Relaxed structures from a DFT study of these cases:
- an O vacancy with added F near the interface of amorphous Al2O3 on amorphous SiO2
- an O vacancy near the interface of amorphous Al2O3 on amorphous SiO2

They can include metastable forms and reference structures, such as a clean host or a free molecule. Learned potentials proposed many of the starting structures, and made any amorphous part.

A periodic cell (Al52FO148Si35, charge +1), relaxed in r2SCAN:
236
Lattice="11 0 0 0 11 0 0 0 24.3453" pbc="T T T"
Al 2.435 8.315 0.035
Al 5.34 1.032 0.16
Al 2.534 2.987 0.169
O 2.91 6.347 0.188
Si 7.145 7.447 0.276
O 1.11 1.994 0.381
Si 8.945 5.182 0.42
O 4.24 8.666 0.393
O 2.432 10.253 0.516
Al 0.968 0.219 0.603
O 4.077 2.206 0.592
Al 6.051 4.85 0.581
Al 10.557 2.849 0.785
O 9.45 1.591 1.074
O 7.702 4.372 1.172
O 6.085 6.571 1.202
Al 9.873 7.767 1.243
O 8.11 8.308 1.308
Al 3.843 10.021 1.565
O 9.598 6.04 1.676
O 1.843 7.932 1.679
O 5.148 0.188 1.757
O 2.661 3.88 1.776
Al 2.418 6.245 1.943
O 5.479 4.153 2.084
Al 4.17 3.049 2.232
O 10.974 3.623 2.334
O 0.669 10.847 2.337
Al 8.508 1.278 2.445
O 10.493 8.603 2.593
Al 1.274 9.168 2.828
O 7.52 10.85 2.792
Al 5.46 6.758 2.937
Al 7.459 9.106 2.874
Al 7.163 4.108 2.991
O 7.117 2.277 3.088
Al 10.368 5.187 3.058
O 1.232 5.591 3.123
O 5.882 8.427 3.087
O 3.069 9.846 3.136
O 3.718 6.427 3.192
Al 5.936 0.877 3.257
Al 1.513 3.733 3.255
Al 0.37 0.962 3.628
O 4.468 2.034 3.641
O 8.83 4.277 3.75
O 9.691 1.48 3.767
O 1.727 2.013 3.794
O 6.428 5.596 3.953
O 8.4 8.499 4.237
O 10.03 6.397 4.292
Al 10.207 8.156 4.332
O 2.826 4.051 4.435
O 1.022 8.463 4.47
Al 3.831 10.241 4.656
O 5.509 10.839 4.678
Al 2.97 5.761 4.774
Al 3.199 2.336 4.973
Al 9.451 2.715 5.018
O 10.279 10.162 5.117
O 0.538 10.921 5.132
O 10.977 3.602 5.172
Al 9.094 5.34 5.383
O 3.008 0.533 5.574
O 3.468 8.807 5.637
O 4.364 5.667 5.814
Al 6.156 5.9 5.768
Al 7.614 8.224 5.799
Al 1.799 8.285 5.99
O 8.415 3.755 6.059
O 7.922 6.474 6.068
O 1.97 6.563 6.193
O 5.938 7.702 6.171
O 7.796 9.984 6.249
Al 6.324 0.026 6.267
F 10.049 8.026 6.327
O 9.722 1.551 6.414
Al 9.275 10.898 6.398
Al 1.643 0.137 6.588
O 6.729 1.612 6.642
O 3.55 2.912 6.684
O 10.267 5.494 6.749
Al 10.989 3.938 6.906
Al 4.579 8.48 6.944
O 6.088 4.545 6.993
Al 7.183 3.177 7.139
Al 4.326 4.518 7.26
O 5.413 9.991 7.276
O 1.571 9.519 7.357
O 1.551 4.202 7.632
O 1.275 1.45 7.662
Al 9.814 6.828 7.763
Al 1.84 5.905 7.936
O 9.835 10.748 8.062
Al 2.537 2.798 8.248
Al 10.551 1.423 8.316
O 10.142 3.169 8.331
O 3.57 5.854 8.342
O 0.452 6.947 8.527
O 8.737 8.145 8.477
O 3.874 8.712 8.569
O 8.697 5.724 8.801
O 7.382 3.317 8.944
O 4.255 3.587 8.963
Al 5.6 9.603 9.022
Al 2.319 9.366 9.057
Al 8.839 9.767 9.149
Al 8.993 4.061 9.348
O 7.216 10.381 9.298
Al 7.705 7.049 9.419
O 6.158 7.921 9.61
O 4.973 0.131 9.715
Al 5.838 3.652 9.816
O 1.911 2.716 9.921
O 2.355 10.846 9.984
O 10.824 1.065 10.127
Al 3.722 5.324 10.144
O 1.758 5.431 10.107
Al 0.667 6.846 10.311
O 5.605 5.287 10.394
O 1.849 8.198 10.364
Al 6.61 0.653 10.502
O 9.536 9.881 10.713
Al 1.556 1.244 10.829
O 8.262 1.211 10.852
O 9.803 4.157 10.886
Si 9.633 0.422 11.133
O 5.894 2.403 11.081
O 7.74 6.775 11.142
O 3.976 6.856 11.146
Al 3.984 10.831 11.13
Al 5.831 6.968 11.247
O 10.276 7.253 11.186
Al 1.493 3.952 11.257
O 3.296 4.146 11.671
Si 2.915 7.979 11.658
O 3.681 9.319 11.884
O 5.78 10.92 11.933
O 3.045 0.983 12.074
O 0.911 2.38 12.184
O 7.581 3.972 12.169
Si 9.019 7.082 12.158
Si 9.159 4.288 12.376
O 0.879 5.015 12.534
O 10.162 0.614 12.647
Si 6.418 2.969 12.576
O 1.981 7.397 12.816
O 5.995 7.772 12.804
O 9.214 5.747 13.044
O 8.565 8.271 13.141
Si 10.747 1.99 13.296
O 5.295 3.881 13.301
Si 3.685 4.027 13.272
O 9.701 3.187 13.392
Si 6.076 0.255 13.494
O 6.846 1.699 13.482
Si 1.608 5.987 13.574
Si 3.215 1.108 13.714
Si 7.07 8.426 13.811
O 3.094 2.695 14
O 3.035 5.302 14.032
O 6.882 10.032 14.117
O 4.638 0.513 14.179
O 2.11 0.206 14.45
O 0.108 1.705 14.829
O 0.628 6.378 14.769
O 7.051 7.739 15.269
Si 1.04 0.634 15.598
Si 10.953 6.534 16.216
O 0.24 10.383 16.177
O 10.315 8.01 16.43
O 9.776 5.445 16.465
O 1.825 1.361 16.78
Si 6.854 7.857 16.864
O 5.377 7.304 17.222
O 1.127 6.324 17.293
Si 10.661 9.345 17.276
O 7.062 9.434 17.319
O 8.123 1.2 17.621
O 1.727 3.792 17.623
O 7.779 6.746 17.59
Si 8.818 5.532 17.781
O 3.182 8.34 17.913
O 8.166 4.029 17.98
Si 1.866 2.27 18.093
O 9.417 9.989 18.059
Si 7.935 10.602 18.095
Si 1.856 5.269 18.253
O 3.411 5.72 18.299
Si 4.208 7.141 18.289
O 0.683 8.972 18.456
Si 7.977 2.532 18.609
O 3.284 2.033 18.843
O 9.735 6.071 19.013
Si 2.184 9.013 18.983
O 0.717 1.799 19.159
O 2.593 10.542 19.188
O 6.49 2.3 19.251
O 7.255 10.78 19.572
O 1.106 5.223 19.7
O 4.73 7.32 19.834
Si 3.296 0.797 19.894
O 9.019 2.429 19.873
O 4.793 0.411 20.236
Si 6.298 0.962 20.169
Si 10.669 5.726 20.29
O 2.349 8.167 20.361
Si 0.748 1.4 20.745
O 10.873 0.098 21.108
O 9.727 4.692 21.094
Si 3.683 7.558 21.053
O 2.323 1.201 21.152
Si 9.557 3.126 21.246
O 0.007 6.813 21.403
O 0.042 2.569 21.608
O 6.582 1.349 21.688
O 3.406 6.216 21.903
O 4.326 8.632 22.079
O 9.927 8.966 22.099
Si 10.089 10.529 22.422
O 8.542 2.836 22.47
Si 0.016 7.872 22.605
O 8.645 0.206 22.687
Si 7.699 1.503 22.829
O 1.528 8.329 22.937
O 2.541 4.084 23.228
Si 3.476 5.383 23.276
Si 5.071 9.164 23.373
O 5.08 10.738 23.422
O 6.511 8.423 23.544
O 5.005 4.935 23.603
O 10.907 10.633 23.788
O 8.006 6.248 23.915
O 10.462 7.382 24.051
O 6.888 1.714 24.218
O 10.043 4.224 24.178

A periodic cell (Al52FO148Si35, charge +1), relaxed in r2SCAN:
236
Lattice="11 0 0 0 11 0 0 0 24.3453" pbc="T T T"
Al 5.368 1.021 0.098
Al 2.494 2.909 0.093
O 2.889 6.356 0.167
Si 7.119 7.419 0.207
O 1.034 1.962 0.329
O 4.19 8.73 0.342
Si 8.922 5.186 0.383
O 4.053 2.14 0.471
Al 6.018 4.807 0.527
O 2.361 10.316 0.559
Al 0.85 0.229 0.715
Al 10.521 2.839 0.813
O 7.676 4.37 1.109
O 6.064 6.543 1.142
Al 9.87 7.798 1.138
O 9.467 1.552 1.167
O 8.099 8.318 1.199
Al 3.822 10.066 1.55
O 9.561 6.086 1.623
O 1.837 8.008 1.638
O 5.153 0.21 1.716
O 2.636 3.701 1.732
Al 2.39 6.341 1.891
O 5.457 4.055 1.996
Al 4.167 2.932 2.135
O 10.931 3.596 2.362
Al 8.51 1.266 2.533
O 10.492 8.572 2.534
O 0.631 10.883 2.476
Al 7.458 9.087 2.769
Al 1.282 9.217 2.813
O 7.51 10.829 2.765
Al 7.138 4.097 2.942
Al 5.42 6.776 2.867
Al 10.331 5.199 2.965
O 1.218 5.579 2.974
O 5.871 8.438 2.976
O 7.098 2.263 3.099
O 3.085 9.887 3.135
Al 5.928 0.861 3.245
Al 1.524 3.699 3.15
O 3.675 6.466 3.152
O 4.4 1.991 3.61
O 8.77 4.411 3.626
Al 0.321 0.878 3.885
O 9.601 1.359 3.945
O 1.607 2.039 3.921
O 6.289 5.541 3.86
O 8.397 8.404 4.114
Al 10.209 8.023 4.224
O 2.742 4.076 4.405
O 10.188 6.295 4.367
O 0.997 8.551 4.433
Al 2.907 5.78 4.721
Al 3.85 10.297 4.659
O 5.55 10.835 4.686
Al 3.144 2.361 4.978
Al 9.254 5.032 5.31
Al 9.348 2.384 5.357
O 10.695 3.517 5.382
O 0.271 10.972 5.439
O 3.002 0.552 5.586
Al 6.037 5.837 5.642
O 3.512 8.836 5.612
O 7.878 6.174 5.73
Al 7.554 8.402 5.676
O 4.266 5.67 5.798
O 5.939 7.643 5.939
Al 1.821 8.369 5.947
O 8.24 3.591 5.974
F 10.125 8.75 6.002
O 1.905 6.627 6.131
O 7.987 10.114 6.054
Al 6.463 0.055 6.253
Al 9.702 10.567 6.403
Al 1.605 0.191 6.585
O 9.507 1.317 6.721
O 6.446 1.656 6.724
O 3.476 2.963 6.684
O 10.168 5.441 6.826
O 8.272 7.152 6.758
Al 4.669 8.46 6.873
O 6.021 4.602 6.993
Al 10.931 3.909 7.082
Al 7.042 3.178 7.164
O 5.724 9.823 7.22
Al 4.262 4.551 7.27
O 1.652 9.545 7.345
O 1.234 1.496 7.69
O 1.512 4.248 7.677
Al 1.804 5.966 7.86
Al 9.707 6.688 7.929
O 10.075 10.524 8.163
Al 2.492 2.822 8.271
O 3.514 5.905 8.333
Al 10.502 1.325 8.378
O 10.076 3.101 8.425
O 0.409 6.917 8.519
O 3.973 8.778 8.496
O 8.919 8.083 8.783
O 8.623 5.62 8.935
O 7.295 3.288 8.962
O 4.198 3.629 8.97
Al 2.409 9.416 9.011
Al 5.716 9.583 9.001
Al 8.966 9.733 9.289
O 7.331 10.372 9.323
Al 8.917 3.951 9.472
Al 7.718 7.023 9.521
O 6.192 7.915 9.646
O 5.059 0.114 9.673
Al 5.77 3.66 9.843
O 1.885 2.748 9.949
O 2.426 10.901 9.945
O 10.842 1.045 10.199
Al 3.679 5.362 10.152
O 1.746 5.469 10.185
Al 0.673 6.893 10.308
O 1.876 8.239 10.297
O 5.576 5.301 10.411
Al 6.668 0.664 10.483
Al 1.582 1.261 10.846
O 8.299 1.288 10.845
O 9.523 9.923 10.899
O 9.831 4.123 10.955
O 5.883 2.418 11.106
O 3.978 6.896 11.136
Al 4.035 10.864 11.091
Si 9.639 0.474 11.232
O 7.731 6.756 11.236
O 10.297 7.247 11.238
Al 1.478 3.972 11.295
Al 5.822 6.976 11.286
Si 2.913 8.022 11.623
O 3.299 4.166 11.683
O 3.677 9.361 11.857
O 5.817 10.94 11.917
O 3.083 1.011 12.052
O 0.928 2.38 12.23
O 7.611 3.974 12.188
Si 9.035 7.09 12.212
Si 9.184 4.303 12.441
Si 6.427 2.99 12.588
O 0.884 4.984 12.616
O 10.12 0.69 12.753
O 1.96 7.408 12.752
O 5.977 7.812 12.825
O 9.234 5.762 13.104
O 8.57 8.283 13.183
O 5.315 3.92 13.309
Si 3.703 4.061 13.277
Si 10.775 2.044 13.368
Si 6.091 0.273 13.486
O 6.855 1.719 13.492
O 9.725 3.235 13.49
Si 1.629 6.017 13.574
Si 3.233 1.136 13.694
Si 7.068 8.449 13.826
O 3.122 2.721 14.002
O 3.071 5.353 14.029
O 6.89 10.056 14.127
O 4.648 0.525 14.161
O 2.121 0.234 14.424
O 0.675 6.452 14.775
O 0.168 1.768 14.897
O 7.038 7.755 15.279
Si 1.076 0.638 15.602
O 0.243 10.382 16.128
Si 10.967 6.54 16.208
O 9.779 5.455 16.419
O 10.325 8.01 16.444
O 1.877 1.287 16.821
Si 6.856 7.857 16.873
O 5.387 7.285 17.232
Si 10.675 9.363 17.25
O 1.123 6.281 17.294
O 7.065 9.431 17.337
O 8.136 1.203 17.603
O 1.712 3.732 17.649
O 7.793 6.746 17.583
Si 8.83 5.527 17.742
O 8.18 4.026 17.939
O 3.183 8.315 17.892
O 9.434 10.004 18.037
Si 1.883 2.212 18.125
Si 7.951 10.607 18.086
Si 1.858 5.224 18.247
O 3.413 5.683 18.271
Si 4.203 7.11 18.277
O 0.707 9.024 18.43
Si 7.999 2.538 18.584
O 3.306 2.017 18.877
O 9.757 6.044 18.973
Si 2.202 9.004 18.966
O 0.752 1.694 19.197
O 6.515 2.309 19.234
O 2.659 10.508 19.236
O 7.297 10.795 19.573
O 1.119 5.192 19.7
O 9.05 2.451 19.847
O 4.711 7.284 19.827
Si 3.339 0.781 19.927
Si 6.336 0.977 20.16
O 4.841 0.412 20.255
Si 10.681 5.721 20.258
O 2.321 8.121 20.322
Si 0.799 1.387 20.805
Si 3.651 7.534 21.031
O 9.735 4.715 21.094
O 2.38 1.195 21.196
Si 9.597 3.141 21.221
O 10.954 0.113 21.314
O 0.015 6.852 21.327
O 0.096 2.619 21.569
O 6.629 1.387 21.67
O 3.359 6.207 21.892
O 4.273 8.641 22.039
O 9.892 8.962 22.112
O 8.608 2.828 22.462
Si 10.076 10.497 22.541
Si 0.016 7.873 22.554
O 8.645 0.209 22.745
Si 7.725 1.526 22.826
O 1.512 8.393 22.882
O 2.485 4.082 23.219
Si 3.431 5.373 23.265
Si 5.049 9.163 23.317
O 5.133 10.733 23.352
O 6.458 8.372 23.475
O 4.963 4.915 23.559
O 8.006 6.244 23.846
O 10.51 7.316 23.992
O 10.783 10.467 23.987
O 6.896 1.759 24.198
O 10.037 4.213 24.198
Al 2.389 8.422 24.338

A periodic cell (Al52FO148Si35, charge +1), relaxed in r2SCAN:
236
Lattice="11 0 0 0 11 0 0 0 24.3453" pbc="T T T"
Al 2.43 8.448 0.049
Al 5.362 1.069 0.134
Al 2.552 2.998 0.115
O 2.9 6.425 0.182
Si 7.147 7.52 0.31
O 1.112 2.031 0.355
Si 8.917 5.238 0.356
O 4.232 8.774 0.407
O 4.116 2.26 0.526
Al 6.03 4.922 0.564
O 2.398 10.355 0.582
Al 0.902 0.285 0.73
Al 10.561 2.911 0.706
O 9.434 1.655 0.872
O 7.68 4.414 1.109
O 6.082 6.63 1.215
Al 9.887 7.799 1.229
O 8.123 8.345 1.373
O 9.528 6.08 1.639
Al 3.832 10.121 1.597
O 2.709 3.881 1.719
O 1.929 8.064 1.718
O 5.148 0.278 1.755
Al 2.424 6.369 1.925
O 5.475 4.225 2.078
Al 8.504 1.295 2.245
Al 4.21 3.056 2.179
O 10.968 3.667 2.272
O 0.65 10.926 2.483
O 10.588 8.497 2.607
O 7.506 10.892 2.659
Al 7.154 4.153 2.943
Al 10.354 5.221 2.948
Al 7.397 9.191 2.884
Al 1.331 9.294 2.866
O 7.144 2.33 3.017
O 1.184 5.649 2.978
Al 5.475 6.764 2.966
Al 1.558 3.769 3.094
O 5.894 8.425 3.147
O 3.723 6.453 3.187
O 3.137 9.951 3.192
Al 5.969 0.945 3.268
O 9.666 1.535 3.52
O 4.468 2.118 3.643
O 8.837 4.258 3.708
Al 0.305 1.065 3.84
O 1.712 2.09 3.757
O 6.48 5.626 3.977
O 9.979 6.362 4.25
Al 10.395 8.052 4.342
O 2.69 4.133 4.432
O 1.066 8.674 4.536
O 8.223 8.704 4.469
O 9.417 9.598 4.613
Al 3.927 10.366 4.72
O 5.623 10.961 4.716
Al 8.998 2.547 4.848
Al 3.023 5.797 4.769
Al 3.143 2.403 4.964
Al 9.011 5.242 5.313
O 0.133 0.169 5.411
O 10.647 2.884 5.446
O 2.932 0.584 5.553
O 8.225 1.078 5.574
O 3.562 8.846 5.605
O 4.41 5.654 5.776
Al 6.197 5.917 5.834
O 8.152 3.723 5.962
Al 1.902 8.361 6.009
Al 9.411 10.865 6.019
O 8.014 6.459 6.106
O 1.973 6.607 6.101
Al 6.616 0.275 6.323
F 10.259 7.919 6.274
Al 7.708 8.211 6.338
O 6.014 7.65 6.374
Al 1.509 0.199 6.525
O 10.258 5.293 6.611
O 3.478 3.018 6.663
O 7.992 9.916 6.715
Al 10.897 3.712 6.917
Al 4.674 8.604 6.912
O 6.191 1.761 7.081
Al 7.038 3.213 7.222
O 6.069 4.691 7.169
O 5.544 10.077 7.178
Al 4.303 4.555 7.274
O 1.612 9.567 7.343
Al 9.809 6.661 7.632
O 1.324 1.465 7.718
O 1.422 4.153 7.653
O 9.891 0.054 7.791
Al 1.766 5.862 7.786
O 8.648 8.076 8.185
Al 2.533 2.82 8.277
O 10.003 2.973 8.299
O 3.448 5.837 8.313
O 0.408 6.847 8.447
O 3.943 8.789 8.518
Al 10.749 1.388 8.574
Al 8.746 9.904 8.655
O 8.779 5.698 8.81
O 7.364 3.369 9.011
O 4.174 3.599 8.99
Al 2.377 9.413 9.023
Al 5.624 9.681 8.951
O 7.201 10.482 9.212
Al 8.983 4.008 9.376
Al 7.775 7.072 9.408
O 6.23 7.967 9.596
O 4.956 0.117 9.741
Al 5.787 3.653 9.819
O 1.828 2.679 9.952
O 2.39 10.833 10.028
Al 3.643 5.308 10.145
O 10.894 0.921 10.238
O 1.705 5.401 10.204
Al 0.655 6.836 10.234
O 1.847 8.19 10.261
O 9.488 9.809 10.279
O 5.537 5.282 10.385
Al 6.606 0.661 10.477
O 8.281 1.125 10.873
Al 1.621 1.195 10.921
O 9.884 4.059 10.872
Si 9.596 0.215 11.052
O 5.881 2.384 11.067
O 7.742 6.693 11.11
O 3.957 6.874 11.088
O 10.262 7.196 11.135
Al 5.82 6.97 11.183
Al 4.016 10.782 11.175
Al 1.428 3.905 11.304
Si 2.865 7.957 11.603
O 3.258 4.106 11.683
O 3.6 9.293 11.937
O 5.792 10.895 11.931
O 3.108 0.976 12.113
O 7.607 3.932 12.093
Si 9.023 6.988 12.127
O 0.888 2.234 12.251
Si 9.193 4.179 12.355
Si 6.426 2.963 12.546
O 10.116 0.366 12.591
O 0.84 4.848 12.671
O 1.882 7.294 12.679
O 6.009 7.774 12.746
O 9.243 5.651 13.009
O 8.586 8.194 13.102
Si 10.661 1.769 13.256
O 9.633 2.995 13.328
O 5.316 3.901 13.261
Si 3.698 4.03 13.268
Si 6.112 0.242 13.485
O 6.853 1.701 13.464
Si 1.586 5.938 13.566
Si 3.268 1.113 13.755
Si 7.088 8.404 13.761
O 3.151 2.7 14.036
O 3.053 5.322 14.014
O 6.948 10.018 14.07
O 4.686 0.489 14.205
O 2.162 0.227 14.502
O 10.971 1.482 14.801
O 0.643 6.427 14.761
O 7.044 7.734 15.23
Si 1.035 0.588 15.612
Si 10.971 6.54 16.212
O 0.383 10.277 16.235
O 9.811 5.432 16.462
O 10.296 7.992 16.476
O 1.712 1.439 16.774
Si 6.877 7.872 16.828
O 5.39 7.37 17.218
O 1.163 6.349 17.273
Si 10.693 9.31 17.324
O 7.126 9.445 17.276
O 7.782 6.739 17.546
O 8.152 1.219 17.614
O 1.748 3.832 17.659
Si 8.838 5.545 17.766
O 8.191 4.043 17.984
O 3.201 8.406 17.951
Si 1.851 2.301 18.106
O 9.464 10.027 18.064
Si 7.972 10.617 18.076
Si 1.885 5.317 18.259
O 3.437 5.777 18.305
Si 4.231 7.2 18.295
O 0.676 8.919 18.536
Si 8.008 2.545 18.607
O 3.298 2.027 18.789
O 9.746 6.114 18.994
Si 2.186 9.042 19.029
O 0.742 1.84 19.22
O 6.526 2.311 19.259
O 2.543 10.583 19.251
O 7.274 10.78 19.547
O 1.127 5.292 19.702
O 4.767 7.36 19.839
Si 3.318 0.837 19.888
O 9.057 2.443 19.866
O 4.814 0.423 20.202
Si 6.327 0.961 20.158
Si 10.681 5.778 20.274
O 2.385 8.203 20.401
Si 0.812 1.461 20.81
O 9.742 4.732 21.066
Si 3.723 7.585 21.06
O 2.406 1.318 21.169
Si 9.571 3.167 21.234
O 0.03 0.128 21.264
O 0.011 6.86 21.398
O 0.049 2.619 21.644
O 6.617 1.322 21.685
O 3.404 6.245 21.891
O 4.379 8.632 22.104
O 9.944 9.011 22.126
O 8.52 2.901 22.436
Si 10.149 10.556 22.513
Si 0.032 7.908 22.607
O 8.717 0.275 22.68
Si 7.735 1.539 22.818
O 1.532 8.397 22.95
O 2.507 4.148 23.223
Si 3.447 5.443 23.279
Si 5.078 9.234 23.389
O 5.046 10.806 23.383
O 4.976 4.99 23.602
O 6.536 8.547 23.618
O 7.979 6.335 23.891
O 10.482 7.385 24.048
O 10.862 10.564 23.95
O 10.039 4.304 24.123
O 6.92 1.725 24.211

A periodic cell (Al52FO148Si35, net moment 1 μB), relaxed in r2SCAN:
236
Lattice="11 0 0 0 11 0 0 0 24.3453" pbc="T T T"
Al 2.401 8.406 0.028
Al 5.356 0.965 0.138
Al 2.539 2.89 0.081
O 2.858 6.328 0.147
Si 7.167 7.421 0.194
O 1.085 1.935 0.341
O 4.215 8.652 0.329
Si 8.936 5.154 0.385
O 4.112 2.164 0.5
Al 6.025 4.819 0.548
O 2.44 10.262 0.617
Al 0.943 0.196 0.736
Al 10.552 2.8 0.807
O 7.677 4.348 1.099
O 6.117 6.546 1.129
O 9.466 1.54 1.153
Al 9.871 7.763 1.219
O 8.115 8.322 1.206
O 9.569 6.036 1.632
Al 3.899 9.913 1.649
O 5.151 0.146 1.729
O 2.644 3.727 1.679
O 1.866 7.983 1.681
Al 2.392 6.296 1.879
O 5.459 4.151 2.06
Al 4.181 3.001 2.161
O 10.942 3.54 2.365
Al 8.513 1.286 2.533
O 0.656 10.865 2.486
O 10.511 8.552 2.592
O 5.771 8.498 2.847
Al 7.401 9.112 2.774
O 7.51 10.85 2.757
O 1.22 5.525 2.944
Al 5.472 6.785 2.851
Al 1.267 9.179 2.876
Al 7.155 4.12 2.97
Al 10.344 5.143 2.983
O 7.093 2.282 3.07
Al 1.552 3.682 3.126
O 3.731 6.435 3.085
Al 5.934 0.854 3.233
O 3.079 9.819 3.209
O 4.459 1.982 3.566
O 8.783 4.375 3.663
Al 0.317 0.901 3.863
O 9.606 1.385 3.94
O 1.648 2.034 3.91
O 6.425 5.664 3.902
O 8.335 8.39 4.053
O 2.95 4.028 4.226
O 10.151 6.288 4.299
Al 10.157 8.018 4.314
O 0.943 8.568 4.525
Al 3.108 5.697 4.648
Al 3.844 10.286 4.717
O 5.539 10.816 4.66
Al 3.256 2.388 4.928
Al 9.139 5.194 5.324
Al 9.4 2.425 5.374
O 10.848 3.4 5.4
O 0.289 10.96 5.434
O 3.068 0.649 5.544
O 4.441 5.749 5.746
Al 6.243 5.987 5.74
O 3.457 8.858 5.732
Al 7.861 8.295 5.779
O 1.97 6.363 5.861
Al 1.852 8.1 5.903
O 8.32 3.675 6.015
O 8.043 6.455 6.049
O 6.084 7.776 6.137
O 9.801 8.422 6.139
O 7.96 10.11 6.074
Al 6.472 0.07 6.216
Al 9.699 10.464 6.404
Al 1.598 0.538 6.454
O 6.484 1.718 6.575
O 3.488 3.08 6.643
O 9.482 1.274 6.699
O 10.268 5.493 6.718
Al 4.702 8.539 6.945
Al 0.016 3.959 7.045
O 6.101 4.66 7.015
Al 7.074 3.203 7.14
Al 4.335 4.641 7.233
O 5.581 10.025 7.254
O 1.163 1.762 7.597
Al 9.591 6.859 7.563
F 1.985 10.317 7.571
O 1.539 4.392 7.744
Al 1.861 6.134 7.739
O 1.696 8.029 7.717
O 10.128 10.511 8.143
Al 10.46 1.385 8.31
Al 2.505 2.963 8.263
O 3.568 5.966 8.282
O 10.058 3.174 8.358
O 8.66 8.156 8.471
O 0.216 6.786 8.584
O 4.022 8.806 8.592
O 8.589 5.726 8.741
O 7.305 3.307 8.95
O 4.219 3.698 8.964
Al 2.373 9.28 9.026
Al 5.674 9.676 9.016
Al 8.896 9.756 9.168
Al 8.913 4.083 9.343
O 7.294 10.471 9.283
Al 7.686 7.058 9.456
O 5.013 0.169 9.746
O 6.197 7.999 9.703
O 1.949 2.714 9.943
Al 5.792 3.681 9.852
O 10.808 1.073 10.135
Al 3.714 5.403 10.1
O 2.366 10.765 10.064
O 1.806 5.448 10.225
O 5.612 5.338 10.385
Al 0.671 6.81 10.36
O 1.861 8.161 10.388
Al 6.637 0.689 10.528
Al 1.57 1.216 10.806
O 9.489 9.893 10.778
O 8.274 1.265 10.915
O 9.717 4.224 10.88
O 5.885 2.438 11.128
Al 3.975 10.803 11.125
Si 9.63 0.437 11.165
O 7.768 6.77 11.177
O 3.994 6.881 11.17
Al 1.576 3.938 11.302
Al 5.838 7.007 11.276
O 10.313 7.27 11.261
O 3.351 4.133 11.727
Si 2.911 7.981 11.691
O 5.821 10.905 11.95
O 3.677 9.317 11.957
O 3.092 0.997 12.082
O 0.939 2.36 12.181
Si 9.037 7.085 12.199
O 7.557 4.006 12.255
Si 9.14 4.306 12.392
Si 6.415 2.973 12.629
O 0.897 4.952 12.599
O 10.184 0.614 12.675
O 1.994 7.366 12.851
O 6.011 7.769 12.852
O 9.229 5.753 13.091
O 8.583 8.277 13.182
Si 10.771 2.001 13.29
Si 3.699 4.013 13.327
O 9.713 3.186 13.373
O 5.305 3.862 13.403
Si 6.091 0.244 13.509
O 6.857 1.691 13.514
Si 1.622 5.958 13.604
Si 3.235 1.098 13.715
Si 7.09 8.429 13.843
O 3.094 2.677 14.044
O 3.045 5.285 14.094
O 4.653 0.5 14.199
O 6.891 10.03 14.165
O 2.124 0.196 14.454
O 0.139 1.737 14.832
O 0.636 6.362 14.796
O 7.084 7.73 15.3
Si 1.041 0.631 15.58
O 0.205 10.38 16.121
Si 10.945 6.518 16.226
O 10.313 7.996 16.438
O 9.756 5.441 16.478
O 1.801 1.304 16.814
Si 6.855 7.845 16.885
O 5.376 7.276 17.214
Si 10.661 9.352 17.243
O 1.101 6.292 17.323
O 7.05 9.423 17.347
O 8.127 1.197 17.63
O 7.774 6.744 17.638
O 1.696 3.743 17.658
Si 8.816 5.529 17.803
O 3.181 8.319 17.889
O 8.168 4.024 18.002
O 9.42 9.985 18.041
Si 1.855 2.218 18.12
Si 7.939 10.594 18.097
Si 1.843 5.231 18.264
O 3.399 5.686 18.271
Si 4.196 7.109 18.268
O 0.701 9.017 18.419
Si 7.992 2.525 18.624
O 3.289 2 18.849
O 9.745 6.056 19.03
Si 2.193 8.996 18.966
O 0.734 1.722 19.209
O 2.638 10.502 19.242
O 6.51 2.293 19.274
O 7.283 10.771 19.583
O 1.111 5.192 19.721
O 4.712 7.279 19.814
Si 3.326 0.78 19.918
O 9.045 2.422 19.881
Si 6.331 0.95 20.186
O 4.825 0.41 20.253
Si 10.679 5.711 20.306
O 2.321 8.104 20.317
Si 0.79 1.38 20.809
Si 3.659 7.523 21.029
O 9.733 4.685 21.115
O 2.376 1.208 21.187
O 10.966 0.078 21.269
Si 9.578 3.115 21.259
O 0.021 6.811 21.405
O 0.07 2.576 21.615
O 6.637 1.323 21.698
O 3.377 6.188 21.88
O 4.303 8.625 22.019
O 9.926 8.949 22.144
O 8.567 2.819 22.483
Si 10.125 10.492 22.541
Si 0.045 7.865 22.61
O 8.695 0.204 22.752
Si 7.729 1.486 22.86
O 1.55 8.38 22.895
O 2.524 4.041 23.18
Si 3.436 5.356 23.258
Si 5.062 9.132 23.318
O 5.124 10.703 23.356
O 6.489 8.362 23.457
O 4.971 4.919 23.577
O 8.059 6.24 23.84
O 10.883 10.505 23.953
O 10.555 7.354 24.066
O 6.898 1.685 24.227
O 10.054 4.181 24.196
